Relaxed surfaces of CoFe2B2 (Cmmm)

Miller indices refer to the conventional cell with roughly a = 2.9 Å, b = 10.3 Å, c = 2.9 Å. A slab's termination, or an adsorbate's site, needn't be the most stable one. Unless it was free, the lattice is the bulk crystal's, which may come from another functional.

A (111) slab (12 B, 6 Co and 12 Fe atoms, net moment 39.7 μB), relaxed in r2SCAN:
30
Lattice="4.1121 0 0 -1.0267 5.3569 0 0 0 25.0472" pbc="T T F"
B 1.02 2.924 7.09
Fe 3.12 3.567 7.316
B 2.073 1.695 7.613
Co 1.037 4.934 7.627
Fe 0.03 1.059 7.758
B 3.059 2.415 9.042
Fe 1.036 3.098 9.236
Co 3.082 4.558 9.519
Fe 2.045 0.67 9.763
B -0.012 1.314 9.912
B 1.011 2.078 11.12
Fe 3.067 2.718 11.219
Co 1.016 4.174 11.523
Fe -0.012 0.272 11.798
B 2.044 0.898 11.931
B 3.079 1.697 13.117
Fe 1.022 2.323 13.249
Co 3.08 3.778 13.524
Fe 1.029 5.234 13.828
B -0.001 0.517 13.927
B 1.022 1.281 15.135
Fe 3.077 1.925 15.285
Co 1.014 3.394 15.529
Fe 3.059 4.854 15.812
B 2.063 0.18 16.005
Fe 0.98 1.536 17.289
B 3.049 0.9 17.434
Co 3.059 3.018 17.42
Fe 0.976 4.385 17.732
B 3.076 5.028 17.957

A (101) slab (22 B, 11 Co and 22 Fe atoms, net moment 72.9 μB), relaxed in r2SCAN:
55
Lattice="4.1121 0 0 0 10.5147 0 0 0 24.4203" pbc="T T F"
B 0.012 2.064 7.09
B 0.012 8.451 7.09
Fe 2.022 1.399 7.181
Fe 2.022 9.116 7.181
Co 4.109 0 7.267
B 3.069 3.169 7.833
B 3.069 7.345 7.833
Fe 1 3.784 8.098
Fe 1 6.731 8.098
Co 3.07 5.257 8.214
B 2.079 2.205 9.093
B 2.079 8.31 9.093
Co 2.055 0 9.194
Fe 4.102 1.5 9.168
Fe 4.102 9.015 9.168
Fe 3.1 3.78 10.12
Co 1.037 5.257 10.137
Fe 3.1 6.735 10.12
B 1.042 3.126 10.165
B 1.042 7.389 10.165
Co 0.01 0 11.207
Fe 2.069 1.499 11.179
B 0.015 2.145 11.211
B 0.015 8.37 11.211
Fe 2.069 9.016 11.179
B 3.091 3.162 12.21
Fe 1.035 3.8 12.21
Co 3.091 5.257 12.21
Fe 1.035 6.715 12.21
B 3.091 7.352 12.21
Co 2.06 0 13.213
Fe 0.001 1.499 13.242
B 2.055 2.145 13.21
B 2.055 8.37 13.21
Fe 0.001 9.016 13.242
B 1.028 3.126 14.255
Fe 3.082 3.78 14.3
Co 1.033 5.257 14.284
Fe 3.082 6.735 14.3
B 1.028 7.389 14.255
Co 0.015 0 15.227
Fe 2.08 1.5 15.253
B 4.103 2.205 15.327
B 4.103 8.31 15.327
Fe 2.08 9.015 15.253
Co 3.112 5.257 16.206
Fe 1.07 3.784 16.322
Fe 1.07 6.731 16.322
B 3.113 3.169 16.587
B 3.113 7.345 16.587
Co 2.073 0 17.153
Fe 0.048 1.399 17.239
Fe 0.048 9.116 17.239
B 2.058 2.064 17.33
B 2.058 8.451 17.33

A (131) slab (24 B, 12 Co and 24 Fe atoms, net moment 80.4 μB), relaxed in r2SCAN:
60
Lattice="4.1121 0 0 2.0643 12.1904 0 0 0 24.7806" pbc="T T F"
Co 2.065 12.159 7.305
B 3.067 3.292 7.816
B 4.108 9.323 7.773
Fe 2.085 1.383 7.915
Fe 3.133 7.401 7.908
B 4.129 1.972 7.964
B 5.145 8.024 8.089
Fe 1.057 3.851 8.211
Fe 2.106 9.875 8.17
Co 4.119 11.167 8.714
Co 3.074 5.032 8.899
B 0.999 2.173 9.524
Fe 5.132 6.352 9.493
B 2.032 8.259 9.533
Fe 4.101 0.267 9.596
B 2.041 0.803 9.936
Fe 3.09 2.732 9.919
B 3.079 6.893 9.922
Fe 4.121 8.859 9.918
Co 1.026 4.005 10.636
Co 2.057 10.111 10.612
B 3.066 1.13 11.337
B 4.122 7.219 11.305
Fe 4.109 11.39 11.343
Fe 3.086 5.3 11.373
Fe 1.017 1.699 11.639
Fe 2.056 7.786 11.63
B 1.036 5.852 11.672
B 2.051 11.946 11.7
Co 3.079 2.978 12.394
Co 4.113 9.065 12.387
B 1.029 0.097 13.081
B 2.044 6.192 13.108
Fe 2.063 10.345 13.141
Fe 1.024 4.258 13.15
Fe 3.083 0.654 13.437
Fe 4.106 6.744 13.407
B 4.126 10.914 13.443
B 3.07 4.824 13.476
Co 2.054 8.039 14.144
Co 1.023 1.932 14.169
B 5.151 11.241 14.844
Fe 3.071 3.184 14.862
B 4.113 5.151 14.858
Fe 4.103 9.312 14.862
B 1.048 3.784 15.247
Fe 3.091 11.777 15.185
Fe 2.06 5.691 15.288
B 2.081 9.87 15.257
Co 4.118 7.012 15.882
Co 3.073 0.877 16.066
Fe 0.974 2.169 16.611
Fe 2.023 8.193 16.57
B 2.048 4.02 16.692
B 3.063 10.071 16.816
Fe 4.059 4.642 16.873
Fe 5.107 10.66 16.866
B 3.084 2.72 17.008
B 4.125 8.752 16.965
Co 3.079 12.075 17.476

A (041) slab (12 B, 6 Co and 12 Fe atoms, net moment 40.3 μB), relaxed in r2SCAN:
30
Lattice="2.9058 0 0 1.4529 7.8424 0 0 0 24.6311" pbc="T T F"
B 2.905 1.412 7.103
B 1.453 2.088 7.382
Fe 2.905 3.623 7.427
Co 1.453 5.593 7.54
Fe 2.906 7.78 7.608
B 1.453 7.138 8.998
Fe 2.906 1.49 9.279
Co 1.453 3.499 9.378
Fe 2.906 5.607 9.519
B 2.906 7.802 9.766
B 1.453 4.951 10.987
Fe 1.453 7.141 11.205
Co 1.453 1.356 11.353
Fe 2.906 3.437 11.464
B 2.906 5.618 11.716
B 1.453 2.796 12.915
Fe 1.453 4.977 13.168
Co 2.906 7.058 13.278
Fe 2.906 1.273 13.426
B 2.906 3.463 13.644
B 1.453 0.613 14.865
Fe 1.453 2.807 15.112
Co 2.906 4.916 15.253
Fe 1.453 6.924 15.352
B 2.906 1.276 15.633
Fe 1.453 0.634 17.023
Co 2.906 2.821 17.092
Fe 1.453 4.792 17.204
B 2.906 6.326 17.249
B 1.453 7.002 17.528
